Relaxed crystal structures

Ag3NiF6 (P21/c), relaxed in r2SCANh:
{"group": "P2_1/c", "cell": {"a": 5.49, "b": 5.616, "c": 10.091, "beta": 121.18}, "sites": [["Ag", "2a", 0, 0, 0], ["Ag", "4e", 0.2648, 0.0478, 0.7535], ["Ni", "2d", 0.5, 0, 0.5], ["F", "4e", 0.1892, 0.0336, 0.285], ["F", "4e", 0.2613, 0.6993, 0.0523], ["F", "4e", 0.363, 0.2119, 0.058]]}

KAgNi2F6 (P4/mmm), relaxed in r2SCAN+U:
{"group": "P4/mmm", "cell": {"a": 3.978, "c": 7.951}, "sites": [["K", "1a", 0, 0, 0], ["Ag", "1b", 0, 0, 0.5], ["Ni", "2h", 0.5, 0.5, 0.2525], ["F", "1c", 0.5, 0.5, 0], ["F", "1d", 0.5, 0.5, 0.5], ["F", "4i", 0, 0.5, 0.2549]]}

AgNi3O2F6 (P-3m1), relaxed in r2SCAN+U:
{"group": "P-3m1", "cell": {"a": 5.772, "c": 5.188}, "sites": [["Ag", "1a", 0, 0, 0], ["Ni", "3f", 0.5, 0, 0.5], ["O", "2d", "1/3", "2/3", 0.3349], ["F", "6i", 0.1727, 0.8273, 0.7122]]}

AgNi3O2F6 (P2/m), relaxed in r2SCAN+U:
{"group": "P2/m", "cell": {"a": 6.992, "b": 3.057, "c": 6.437, "beta": 87.65}, "sites": [["Ag", "1a", 0, 0, 0], ["Ni", "1g", 0.5, 0, 0.5], ["Ni", "1e", 0.5, 0.5, 0], ["Ni", "1f", 0, 0.5, 0.5], ["O", "2n", 0.9789, 0.5, 0.2033], ["F", "2m", 0.3263, 0, 0.0358], ["F", "2m", 0.1942, 0, 0.4831], ["F", "2n", 0.529, 0.5, 0.3065]]}
